Relaxed point defects in GaInTe2 (P-6m2)

Each is one defect in a periodic cell, named by the atoms that it adds and removes. Nearby atoms may have rearranged, and its site needn't be the most stable one. Unless it was free, the lattice is the bulk crystal's, which may come from another functional.

In in place of one Te atom (Ga14In15Te27, charge -1), relaxed in r2SCAN+rVV10:
56
Lattice="8.3716 7.25 0 -2.0929 10.875 0 0 0 17.4201" pbc="T T T"
Ga 4.183 7.246 1.189
Ga -0.073 7.288 1.222
Ga 6.305 10.867 1.235
Ga 4.139 14.413 1.222
Ga 2.1 3.694 1.429
Ga 8.273 7.222 1.41
Ga 2.103 10.798 1.415
In -0.032 12.082 2.099
Te -0.064 4.92 2.443
Te 2.071 8.33 2.441
Te 6.161 15.639 2.443
Te 4.251 4.898 2.451
Te 6.156 8.49 2.468
Te 4.221 12.025 2.46
Te 0.033 0.03 5.807
Te 2.099 3.627 5.822
Te 0 7.276 5.846
Te 2.086 10.901 5.817
Te 4.198 7.278 5.854
Te 6.292 10.896 5.855
Te 4.189 14.511 5.854
In 0.019 2.428 7.296
In 2.104 6.056 7.278
In 6.312 6.066 7.275
In 0.019 9.691 7.294
In 4.193 9.7 7.293
In 2.098 13.304 7.297
In 6.295 13.312 7.306
In 0.027 2.422 10.073
In 2.108 6.04 10.055
In 6.323 6.063 10.056
In 0.026 9.691 10.072
In 4.195 9.696 10.071
In 2.102 13.297 10.073
In 6.3 13.304 10.077
Te 2.102 3.638 11.531
Te 0.021 7.267 11.513
Te 4.202 7.261 11.49
Te -2.069 10.891 11.537
Te 2.103 10.894 11.543
Te 6.295 10.886 11.52
Te 4.191 14.519 11.509
Te -0.032 4.823 15.026
Te 4.162 4.806 15.005
Te 2.047 8.438 14.999
Te 6.246 8.462 14.989
Te 4.143 12.03 15.015
Te 6.216 15.704 15.001
Te -0.044 12.065 15.204
Ga 4.174 7.236 16.178
Ga -0.048 7.252 16.203
Ga 6.263 10.859 16.219
Ga 4.158 14.45 16.203
Ga 2.081 3.683 16.375
Ga 8.269 7.201 16.362
Ga 2.115 10.8 16.369

In in place of one Te atom (Ga14In15Te27, charge -3), relaxed in r2SCAN+rVV10:
56
Lattice="8.3716 7.25 0 -2.0929 10.875 0 0 0 17.4201" pbc="T T T"
Ga -0.134 7.201 1.226
Ga 4.107 7.161 1.181
Ga 6.233 10.812 1.226
Ga 4.092 14.353 1.212
Ga 8.3 7.219 1.304
Ga 2.023 3.474 1.52
Ga 1.932 10.785 1.504
Te -0.131 4.841 2.449
Te 4.188 4.813 2.437
Te 2.004 8.255 2.436
Te 6.105 8.415 2.396
Te 4.156 11.971 2.449
Te 6.117 15.604 2.38
In -0.156 11.953 2.552
Te -1.563 11.184 5.075
Te 4.318 7.335 5.794
Te 6.395 10.972 5.926
Te 2.338 11.092 5.897
Te 4.412 14.813 5.908
Te 2.24 3.788 5.963
Te 0.157 7.312 5.961
In 0.053 9.915 7.05
In 0.122 2.261 7.143
In 6.764 6.604 7.269
In 4.319 9.679 7.315
In 6.361 13.429 7.35
In 2.355 13.564 7.33
In 2.351 6.186 7.408
In 0.059 2.332 9.935
In -0.095 9.791 9.852
In 5.988 5.844 9.951
In 4.229 9.597 10.093
In 2.245 13.384 10.095
In 6.251 13.364 10.115
In 2.227 6.117 10.168
Te 8.259 7.188 11.381
Te 0.03 7.39 11.391
Te 2.048 10.877 11.371
Te 6.369 10.88 11.424
Te 2.105 3.601 11.455
Te 4.209 7.32 11.746
Te 4.234 14.44 11.764
Te 1.955 8.408 15.047
Te 6.144 8.414 14.96
Te 4.032 11.944 15.042
Te 6.155 15.6 14.975
Te -0.069 4.738 15.051
Te 4.04 4.714 15.055
Te -0.111 12.001 15.149
Ga -0.117 7.174 16.22
Ga 4.088 7.175 16.178
Ga 6.19 10.801 16.215
Ga 4.089 14.383 16.197
Ga 8.193 7.137 16.284
Ga 1.994 3.539 16.459
Ga 1.984 10.772 16.451

In in place of one Te atom (Ga14In15Te27, charge +2, atomic moments summing to 0.6 μB), relaxed in r2SCAN+rVV10:
56
Lattice="8.3716 7.25 0 -2.0929 10.875 0 0 0 17.4201" pbc="T T T"
Ga 6.277 18.083 1.059
Ga 2.062 3.643 1.264
Ga 4.157 7.142 1.278
Ga 0.074 7.211 1.274
Ga 2.163 10.777 1.278
Ga 6.298 10.906 1.278
Ga 4.129 14.425 1.28
Te 6.311 8.396 2.385
Te -0.043 12.01 2.365
Te 6.271 15.715 2.373
Te -0.01 4.827 2.522
Te 4.15 4.761 2.525
Te 2.124 8.404 2.537
Te 4.182 12.037 2.537
In 6.276 18.114 4.591
Te 1.927 3.541 5.889
Te 4.337 7.173 5.912
Te -0.03 7.484 5.885
Te 6.352 10.745 5.879
Te 1.941 11.025 5.879
Te 4.322 14.701 5.895
In 2.044 6.07 7.25
In 4.078 9.685 7.215
In 6.359 13.261 7.258
In 2.131 13.489 7.268
In -0.31 9.974 7.385
In -0.026 2.127 7.451
In 6.571 6.239 7.468
In 2.082 6.069 10.019
In 4.16 9.715 9.987
In 6.302 13.297 10.03
In 2.118 13.392 10.037
In -0.063 9.758 10.2
In 0.004 2.386 10.254
In 6.367 6.125 10.273
Te 2.118 3.696 11.526
Te 0 7.269 11.489
Te 4.137 7.316 11.473
Te 6.217 10.907 11.506
Te 2.114 10.965 11.471
Te 4.225 14.503 11.522
Te 0.023 0.049 11.792
Te -0.013 4.786 15.05
Te 4.186 4.786 15.05
Te 2.093 8.405 15.049
Te 6.225 8.439 15.004
Te 0.04 12.059 15.016
Te 6.274 15.613 15.014
Te 4.183 12.032 15.058
Ga 6.28 18.081 16.069
Ga 2.099 3.58 16.243
Ga 0.014 7.201 16.25
Ga 4.199 7.194 16.253
Ga 2.109 10.816 16.253
Ga 6.288 10.822 16.255
Ga 4.192 14.447 16.255

Ga in place of one Te atom (Ga15In14Te27, charge +1), relaxed in r2SCAN+rVV10:
56
Lattice="8.3716 7.25 0 -2.0929 10.875 0 0 0 17.4201" pbc="T T T"
Ga 6.207 18.042 1.121
Ga 1.999 3.62 1.226
Ga 4.015 7.134 1.207
Ga -0.075 7.224 1.241
Ga 2.072 10.794 1.235
Ga 6.2 10.897 1.207
Ga 4.094 14.451 1.255
Te 6.159 8.403 2.286
Te -0.104 12.025 2.368
Te 6.182 15.697 2.439
Te -0.098 4.807 2.459
Te 4.077 4.766 2.483
Te 2.005 8.407 2.479
Te 4.106 12.038 2.484
Ga 8.123 8.324 4.596
Te 2 3.471 5.936
Te 0.09 7.432 5.917
Te 2.024 10.976 5.918
Te 4.418 14.654 5.933
Te 4.46 7.114 5.966
Te 6.46 10.691 5.989
In 2.151 6.016 7.295
In 4.14 9.615 7.261
In -0.319 9.967 7.333
In 6.468 13.265 7.309
In 2.247 13.44 7.305
In 6.883 6.29 7.373
In 0.101 2.109 7.609
In 4.221 9.695 10.033
In 2.161 6.037 10.07
In -0.019 9.759 10.139
In 6.383 13.28 10.081
In 2.172 13.377 10.074
In 6.474 6.117 10.151
In 0.084 2.355 10.384
Te 0.082 7.285 11.5
Te 4.258 7.273 11.467
Te 2.149 10.939 11.486
Te 4.291 14.523 11.508
Te 2.204 3.684 11.614
Te 6.272 10.897 11.561
Te -2.017 10.853 11.836
Te -0.088 4.796 14.996
Te 4.103 4.783 14.997
Te 1.992 8.414 14.994
Te 6.16 8.424 15.012
Te 4.082 12.048 15.011
Te -0.064 12.053 15.019
Te 6.182 15.62 14.995
Ga 8.293 7.185 16.123
Ga 2.015 3.595 16.209
Ga -0.075 7.203 16.219
Ga 4.086 7.189 16.193
Ga 2.022 10.817 16.215
Ga 6.197 10.848 16.194
Ga 4.097 14.454 16.234

Ga in place of one Te atom (Ga15In14Te27, charge +3), relaxed in r2SCAN+rVV10:
56
Lattice="8.3716 7.25 0 -2.0929 10.875 0 0 0 17.4201" pbc="T T T"
Ga -2.021 10.759 1.214
Ga 2.044 3.556 1.264
Ga 4.07 7.129 1.298
Ga -0.021 7.218 1.279
Ga 2.067 10.825 1.285
Ga 6.259 10.936 1.287
Ga 4.161 14.457 1.279
Te 6.295 8.385 2.385
Te 4.128 4.745 2.498
Te -0.022 4.808 2.494
Te 2.051 8.421 2.51
Te -0.055 12.025 2.497
Te 4.137 12.044 2.506
Te 6.245 15.668 2.502
Ga 7.069 8.051 5.073
Te 2.072 3.579 5.731
Te 0.012 7.372 5.741
Te 2.069 10.991 5.75
Te 4.208 7.24 5.8
Te 6.299 10.906 5.761
Te 4.302 14.63 5.77
In 2.005 5.989 7.247
In 4.159 9.724 7.237
In 2.167 13.408 7.235
In 6.294 6.086 7.34
In 6.357 13.433 7.302
In 0.023 2.592 7.363
In 0.356 9.583 7.445
In 2.162 6.058 10.035
In 4.245 9.707 10.015
In 2.184 13.326 10.011
In 6.406 6.114 10.143
In 6.384 13.312 10.085
In 0.079 2.41 10.162
In 0.108 9.69 10.233
Te 2.195 3.655 11.483
Te 4.235 7.294 11.457
Te 6.319 10.889 11.493
Te 2.222 10.953 11.533
Te 4.265 14.532 11.47
Te 0.098 7.23 11.557
Te -2.003 10.907 11.6
Te -0.026 12.034 15.035
Te 6.241 15.637 15.036
Te -0.047 4.78 15.064
Te 4.15 4.788 15.068
Te 2.062 8.402 15.079
Te 6.239 8.404 15.064
Te 4.142 12.023 15.075
Ga 2.063 3.567 16.248
Ga 6.267 18.058 16.201
Ga -0.029 7.196 16.26
Ga 4.175 7.195 16.263
Ga 2.057 10.819 16.268
Ga 6.253 10.811 16.255
Ga 4.162 14.445 16.26

Ga in place of one Te atom (Ga15In14Te27, charge -3), relaxed in r2SCAN+rVV10:
56
Lattice="8.3716 7.25 0 -2.0929 10.875 0 0 0 17.4201" pbc="T T T"
Ga -0.173 7.142 1.237
Ga 4.032 7.119 1.206
Ga 6.139 10.774 1.232
Ga 4.032 14.342 1.218
Ga 8.317 7.209 1.312
Ga 1.945 3.318 1.546
Ga 1.771 10.811 1.506
Te 4.088 4.745 2.441
Te -0.19 4.764 2.447
Te 1.938 8.267 2.443
Te 6.068 8.363 2.384
Ga -0.237 11.897 2.439
Te 4.053 11.953 2.439
Te 6.082 15.572 2.377
Te -1.414 11.224 4.881
Te 4.379 7.31 5.848
Te 6.45 10.943 5.921
Te 2.422 11.098 5.929
Te 2.227 3.741 6.032
Te 0.213 7.298 5.97
Te 4.489 14.821 5.955
In 0.069 9.948 6.969
In 0.093 2.11 7.156
In 6.851 6.612 7.263
In 4.387 9.677 7.348
In 2.392 13.572 7.342
In 2.385 6.159 7.432
In 6.438 13.383 7.364
In -0.062 9.842 9.797
In 0.101 2.409 9.96
In 6.157 5.971 9.987
In 4.298 9.646 10.123
In 2.268 13.424 10.104
In 6.315 13.359 10.131
In 2.266 6.147 10.186
Te 0.001 0.007 11.439
Te 0.073 7.45 11.376
Te 2.086 10.905 11.352
Te 2.153 3.65 11.497
Te 6.409 10.911 11.504
Te 4.273 7.338 11.734
Te 4.282 14.512 11.711
Te 6.096 8.363 14.994
Te 6.103 15.566 14.992
Te -0.125 4.695 15.07
Te 3.971 4.682 15.072
Te 1.901 8.378 15.061
Te 3.974 11.921 15.053
Te -0.161 11.969 15.098
Ga -0.166 7.132 16.229
Ga 4.023 7.136 16.199
Ga 6.126 10.764 16.221
Ga 4.025 14.363 16.204
Ga 8.179 7.108 16.286
Ga 1.911 10.759 16.447
Ga 1.936 3.464 16.471

Te in place of one In atom (Ga14In13Te29, charge +1), relaxed in r2SCAN+rVV10:
56
Lattice="8.3716 7.25 0 -2.0929 10.875 0 0 0 17.4201" pbc="T T T"
Ga 2.075 3.617 1.226
Ga -0.001 7.238 1.239
Ga 4.178 7.261 1.23
Ga 8.356 7.257 1.218
Ga 2.074 10.867 1.227
Ga 6.271 10.871 1.228
Ga 4.164 14.502 1.237
Te -0.025 4.822 2.45
Te 4.15 4.837 2.434
Te 2.073 8.459 2.444
Te 6.258 8.462 2.44
Te -0.029 12.08 2.433
Te 4.158 12.082 2.426
Te 6.256 15.714 2.419
Te 2.372 3.683 5.767
Te 4.205 7.294 5.825
Te 5.998 11.014 5.775
Te 6.261 17.874 5.8
Te 0.044 7.221 5.854
Te 2.063 10.88 5.862
Te 4.237 14.588 5.86
Te 0.051 2.437 6.977
In 2.155 6.079 7.316
In 6.3 13.361 7.337
In 6.195 6.076 7.4
In 0.052 9.622 7.359
In 4.122 9.643 7.366
In 2.236 13.252 7.354
In 0.056 2.396 9.997
In 2.135 6.057 10.092
In 0.044 9.646 10.127
In 4.186 9.638 10.132
In 2.168 13.284 10.121
In 6.301 13.319 10.102
In 6.272 6.039 10.167
Te 2.113 3.613 11.476
Te -2.065 10.898 11.506
Te 6.331 10.856 11.458
Te 0.03 7.234 11.556
Te 4.182 7.248 11.607
Te 2.115 10.88 11.573
Te 4.223 14.499 11.596
Te -0.026 4.825 15.01
Te 4.158 4.825 15.01
Te 2.065 8.446 15.021
Te 6.252 8.452 14.996
Te -0.021 12.075 15.006
Te 4.166 12.08 15.016
Te 6.253 15.699 15.02
Ga 2.081 3.612 16.211
Ga -0.015 7.236 16.225
Ga 4.181 7.24 16.214
Ga 8.357 7.246 16.204
Ga 2.083 10.864 16.214
Ga 6.268 10.861 16.213
Ga 4.165 14.495 16.223

Te in place of one In atom (Ga14In13Te29, charge -1), loosely relaxed in r2SCAN+rVV10:
56
Lattice="8.3716 7.25 0 -2.0929 10.875 0 0 0 17.4201" pbc="T T T"
Ga 2.079 3.647 1.243
Ga -0.009 7.274 1.239
Ga 4.163 7.265 1.208
Ga 8.346 7.263 1.197
Ga 2.051 10.883 1.207
Ga 6.229 10.899 1.243
Ga 4.138 14.531 1.229
Te -0.042 4.859 2.426
Te 4.155 4.877 2.443
Te 2.07 8.479 2.438
Te 6.246 8.457 2.415
Te -0.05 12.088 2.421
Te 4.101 12.118 2.418
Te 6.244 15.737 2.428
Te 6.138 10.898 5.423
Te 2.016 3.65 5.571
Te 4.18 7.275 5.947
Te -0.063 7.406 5.9
Te 2.012 10.899 5.912
Te 4.18 14.597 5.864
Te 0.018 0.466 6.278
In 2.02 5.896 7.142
In 6.258 13.111 7.067
In 1.911 13.443 7.14
In 4.294 9.796 7.194
In 6.326 6.095 7.352
In -0.009 9.76 7.466
Te 7.727 9.62 8.198
In 2.112 5.855 9.925
In 6.355 13.057 9.87
In 2.071 13.22 9.929
In 4.287 9.648 9.975
In 6.367 5.966 10.108
In 0.035 9.54 10.209
In 0.168 2.129 10.791
Te 4.256 14.309 11.345
Te 0.017 7.029 11.426
Te 4.169 7.186 11.378
Te 2.152 10.835 11.481
Te 2.309 3.623 11.687
Te 6.263 10.829 11.657
Te 6.309 17.751 11.876
Te -0.029 4.824 15.024
Te 4.165 4.846 14.987
Te 2.047 8.452 14.961
Te 6.24 8.466 14.994
Te -0.028 12.097 14.997
Te 4.146 12.087 15.002
Te 6.248 15.658 15.042
Ga 2.091 3.631 16.224
Ga 0.001 7.239 16.229
Ga 8.351 7.24 16.186
Ga 4.155 7.259 16.195
Ga 2.066 10.858 16.194
Ga 6.245 10.877 16.227
Ga 4.144 14.495 16.229

Te in place of one In atom (Ga14In13Te29, charge -3), relaxed in r2SCAN+rVV10:
56
Lattice="8.3716 7.25 0 -2.0929 10.875 0 0 0 17.4201" pbc="T T T"
Ga 0.006 7.269 1.232
Ga 4.185 7.266 1.229
Ga 2.095 10.892 1.228
Ga 6.278 18.105 1.248
Ga 2.128 3.668 1.255
Ga 6.252 10.922 1.253
Ga 4.174 14.522 1.252
Te -0.005 4.857 2.441
Te 6.259 8.479 2.424
Te -0.006 12.1 2.427
Te 4.197 4.884 2.487
Te 2.085 8.48 2.456
Te 4.134 12.113 2.477
Te 6.276 15.691 2.476
Te 6.287 10.84 5.438
Te -2.069 10.855 5.41
Te 2.043 3.59 5.481
Te 4.186 7.226 6.005
Te 0.002 7.271 5.973
Te 2.116 10.851 5.979
Te 4.2 14.516 5.979
In 6.305 13.004 7.144
In 1.875 13.41 7.147
In 2.046 5.75 7.178
In 6.547 6.213 7.185
In 4.475 9.755 7.205
In -0.213 9.857 7.197
Te -0.134 2.32 8.267
In 6.299 13.047 9.941
In 1.956 13.353 9.94
In 2.102 5.846 9.953
In 6.499 6.118 9.964
In -0.137 9.717 9.971
In 4.377 9.732 9.978
In 0.007 2.385 10.907
Te -0.003 7.189 11.311
Te 4.231 7.222 11.284
Te 2.083 10.854 11.305
Te 4.201 14.465 11.294
Te 2.29 3.715 11.847
Te 6.099 10.962 11.899
Te 6.318 17.874 11.899
Te 2.085 8.48 14.95
Te -0.002 4.844 15.017
Te 4.205 4.882 14.997
Te 6.269 8.485 15.028
Te -0.011 12.108 15.028
Te 4.134 12.123 15.001
Te 6.266 15.675 15.013
Ga 2.129 3.665 16.233
Ga 0.029 7.265 16.219
Ga 4.175 7.283 16.218
Ga 2.09 10.874 16.218
Ga 6.253 10.92 16.23
Ga 6.281 18.104 16.227
Ga 4.175 14.518 16.252

Te in place of one In atom (Ga14In13Te29, charge -2, atomic moments summing to 0.6 μB), loosely relaxed in r2SCAN+rVV10:
56
Lattice="8.3716 7.25 0 -2.0929 10.875 0 0 0 17.4201" pbc="T T T"
Ga 0.008 0.013 1.225
Ga 0.015 7.288 1.247
Ga 4.186 7.267 1.221
Ga 2.088 10.897 1.224
Ga 4.172 14.544 1.248
Ga 2.123 3.667 1.263
Ga 6.251 10.92 1.253
Te -0.011 4.872 2.43
Te 6.266 8.473 2.413
Te -0.007 12.103 2.431
Te 4.196 4.89 2.478
Te 2.094 8.49 2.453
Te 4.133 12.13 2.45
Te 6.275 15.736 2.459
Te 6.214 10.873 5.395
Te 2.085 3.622 5.486
Te 0.035 0.205 5.817
Te -0.02 7.281 5.925
Te 2.118 10.836 5.938
Te 4.205 14.51 5.917
Te 4.199 7.242 5.99
In 6.294 13.022 7.128
In 1.903 13.383 7.122
In 2.057 5.796 7.154
In 6.45 6.106 7.25
In 4.455 9.758 7.222
In -0.087 9.76 7.281
Te -0.433 2.401 8.162
In 2.116 5.864 9.931
In 6.315 13.057 9.925
In 2.004 13.295 9.92
In 6.442 6.056 10.013
In -0.046 9.644 10.044
In 4.339 9.719 9.987
In 0.054 2.311 10.786
Te 0.013 7.136 11.345
Te 4.211 7.218 11.309
Te 4.211 14.412 11.304
Te 2.107 10.854 11.38
Te 2.285 3.677 11.742
Te 6.171 10.915 11.807
Te 6.327 17.861 11.831
Te 0.003 4.853 15.036
Te 4.198 4.872 15
Te 2.075 8.481 14.97
Te 6.266 8.488 15.017
Te -0.002 12.124 15.017
Te 4.159 12.122 15.021
Te 6.276 15.691 15.03
Ga 0.008 0.008 16.208
Ga 2.127 3.663 16.243
Ga 0.022 7.27 16.236
Ga 4.176 7.28 16.21
Ga 2.09 10.884 16.215
Ga 6.267 10.909 16.236
Ga 4.181 14.53 16.248

Te in place of one Ga atom (Ga13In14Te29, charge +1), relaxed in r2SCAN+rVV10:
56
Lattice="8.3716 7.25 0 -2.0929 10.875 0 0 0 17.4201" pbc="T T T"
Ga 4.041 14.479 1.14
Ga 2.171 3.717 1.196
Ga 0.007 7.121 1.158
Ga 4.001 7.247 1.161
Ga 2.225 10.791 1.181
Ga 6.251 11.009 1.166
Te 8.343 7.265 1.685
Te 0.029 4.748 2.438
Te 1.955 8.426 2.447
Te 4.197 12.149 2.448
Te 4.185 4.913 2.462
Te 5.814 8.698 2.455
Te 0.378 12.213 2.462
Te 6.213 15.227 2.487
Te -2.077 10.886 5.825
Te 2.114 3.639 5.865
Te 0.023 7.258 5.869
Te 4.203 7.26 5.862
Te 2.12 10.882 5.863
Te 6.296 10.891 5.86
Te 4.192 14.517 5.871
In 0.023 2.423 7.3
In 2.124 6.053 7.321
In 6.307 6.06 7.311
In 0.021 9.684 7.301
In 4.217 9.674 7.315
In 2.113 13.294 7.319
In 6.3 13.306 7.31
In 0.029 2.416 10.076
In 2.124 6.056 10.094
In 6.32 6.064 10.088
In 0.018 9.689 10.079
In 4.207 9.68 10.086
In 2.124 13.302 10.091
In 6.305 13.301 10.081
Te 2.109 3.629 11.531
Te 0.015 7.27 11.527
Te 4.214 7.269 11.538
Te 2.106 10.889 11.538
Te 6.3 10.88 11.528
Te 4.215 14.52 11.534
Te -2.066 10.894 11.554
Te -0.016 4.813 14.924
Te 4.14 4.832 14.901
Te 2.058 8.458 14.92
Te 4.157 12.081 14.906
Te 6.268 8.44 15.125
Te -0.035 12.053 15.138
Te 6.243 15.738 15.093
Ga 4.104 14.474 16.141
Ga 2.093 3.67 16.19
Ga 0.023 7.201 16.158
Ga 4.101 7.208 16.163
Ga 2.158 10.826 16.181
Ga 6.261 10.94 16.169
Ga 8.354 7.236 16.305

Te in place of one Ga atom (Ga13In14Te29, charge -1), relaxed in r2SCAN+rVV10:
56
Lattice="8.3716 7.25 0 -2.0929 10.875 0 0 0 17.4201" pbc="T T T"
Te -0.075 0.799 1.081
Ga 2.187 10.733 1.125
Ga 2.192 3.638 1.224
Ga -0.199 7.164 1.29
Ga 4.097 7.296 1.252
Ga 6.271 10.788 1.301
Ga 4.206 14.531 1.284
Te 4.111 12.087 2.345
Te 0.044 4.706 2.424
Te 4.198 4.907 2.424
Te 1.907 8.38 2.371
Te 0.311 12.119 2.408
Te 6.214 15.432 2.641
Te 5.658 8.696 2.809
Te -2.08 10.874 5.832
Te 2.107 3.618 5.878
Te 0.018 7.247 5.857
Te 4.177 7.224 5.886
Te 2.105 10.873 5.857
Te 6.298 10.892 5.877
Te 4.174 14.485 5.864
In 0.02 2.4 7.311
In 2.09 6.038 7.334
In 6.306 6.028 7.301
In 0.016 9.666 7.3
In 4.208 9.662 7.292
In 2.108 13.282 7.332
In 6.296 13.311 7.304
In 0.032 2.414 10.083
In 2.115 6.04 10.097
In 6.312 6.028 10.075
In 0.033 9.654 10.077
In 4.219 9.658 10.062
In 2.114 13.279 10.103
In 6.304 13.306 10.074
Te 2.109 3.628 11.547
Te 0.013 7.245 11.547
Te 4.216 7.248 11.525
Te -2.066 10.868 11.528
Te 2.123 10.853 11.533
Te 6.296 10.881 11.514
Te 4.205 14.496 11.543
Te 6.217 8.464 14.924
Te 0.119 12.129 14.861
Te -0.029 4.779 15.038
Te 4.192 4.851 15
Te 2.056 8.37 14.993
Te 4.208 12.091 15.02
Te 6.277 15.718 15.008
Ga 0.08 0.096 15.996
Ga 2.121 10.813 16.128
Ga 2.123 3.601 16.207
Ga 4.196 7.244 16.233
Ga -0.041 7.202 16.274
Ga 6.279 10.81 16.271
Ga 4.184 14.521 16.266

Te in place of one Ga atom (Ga13In14Te29, charge -3), relaxed in r2SCAN+rVV10:
56
Lattice="8.3716 7.25 0 -2.0929 10.875 0 0 0 17.4201" pbc="T T T"
Te -1.585 11.174 0.72
Ga 1.103 10.842 1.067
Ga 2.131 3.438 1.333
Ga -0.252 7.177 1.337
Ga 4.143 7.434 1.264
Ga 6.201 10.825 1.34
Ga 4.225 14.494 1.411
Te 4.049 11.998 2.238
Te 4.147 4.997 2.322
Te 1.832 8.509 2.265
Te 0.01 4.715 2.377
Te 5.949 8.594 2.689
Te 6.21 15.418 2.826
Te 0.624 12.466 3.091
Te 0.039 7.244 5.842
Te -2.048 10.879 5.829
Te 6.299 10.873 5.81
Te 4.194 14.463 5.808
Te 2.102 3.682 5.925
Te 4.213 7.233 5.85
Te 2.16 10.844 5.897
In 0.004 2.416 7.291
In 6.326 6.006 7.262
In 4.265 9.639 7.318
In 0.041 9.657 7.299
In 2.125 13.301 7.309
In 6.312 13.278 7.27
In 2.128 6.103 7.355
In 6.303 6 10.046
In 0.024 2.423 10.068
In 2.138 6.066 10.106
In 0.051 9.636 10.074
In 4.263 9.634 10.093
In 2.112 13.257 10.083
In 6.319 13.292 10.058
Te 2.113 3.637 11.522
Te 2.148 10.83 11.533
Te -2.07 10.857 11.49
Te 4.201 14.47 11.531
Te 0.021 7.238 11.56
Te 4.243 7.223 11.568
Te 6.319 10.894 11.552
Te 0.111 12.197 14.616
Te 6.178 8.497 14.84
Te 6.243 15.615 14.824
Te 0.011 4.797 15.112
Te 4.185 4.84 15.118
Te 1.999 8.451 15.082
Te 4.201 12.104 15.122
Ga -2.009 10.91 15.685
Ga 4.179 7.305 16.247
Ga 2.006 10.97 16.203
Ga 2.116 3.477 16.279
Ga -0.119 7.249 16.302
Ga 6.314 10.78 16.318
Ga 4.242 14.564 16.357

Te in place of one Ga atom (Ga13In14Te29, charge -2, atomic moments summing to 0.6 μB), loosely relaxed in r2SCAN+rVV10:
56
Lattice="8.3716 7.25 0 -2.0929 10.875 0 0 0 17.4201" pbc="T T T"
Te -1.524 10.931 0.836
Ga 1.237 10.811 1.11
Ga 4.143 7.445 1.245
Ga -0.179 7.158 1.276
Ga 6.202 10.849 1.33
Ga 4.16 14.486 1.307
Ga 2.172 3.537 1.361
Te 4.179 5.029 2.336
Te 1.859 8.491 2.307
Te 4.126 12.065 2.33
Te 0.003 4.742 2.4
Te 5.975 8.594 2.631
Te 6.198 15.527 2.61
Te 0.647 12.492 3.041
Te 4.21 7.248 5.848
Te -2.052 10.89 5.842
Te 6.302 10.88 5.821
Te 4.203 14.49 5.827
Te 2.107 3.681 5.913
Te 0.033 7.247 5.863
Te 2.156 10.83 5.897
In 0.01 2.43 7.301
In 6.319 6.03 7.278
In 2.139 6.093 7.35
In 4.271 9.644 7.325
In 0.03 9.662 7.311
In 2.126 13.284 7.285
In 6.306 13.281 7.291
In 0.031 2.423 10.076
In 6.305 6.016 10.059
In 2.136 6.065 10.105
In 0.047 9.644 10.083
In 4.265 9.646 10.097
In 2.129 13.278 10.058
In 6.319 13.291 10.074
Te 2.129 3.631 11.514
Te -2.067 10.864 11.506
Te 2.144 10.86 11.516
Te 4.203 14.48 11.53
Te 0.026 7.241 11.559
Te 4.235 7.235 11.564
Te 6.323 10.89 11.56
Te 0.033 12.165 14.739
Te 6.218 15.578 14.818
Te 6.186 8.467 14.911
Te -0.013 4.789 15.085
Te 4.123 4.829 15.086
Te 1.992 8.463 15.053
Te 4.155 12.073 15.09
Ga -2.058 10.82 15.772
Ga 4.14 7.285 16.241
Ga 1.995 10.941 16.212
Ga 2.076 3.514 16.309
Ga -0.105 7.236 16.253
Ga 6.282 10.806 16.312
Ga 4.18 14.532 16.277
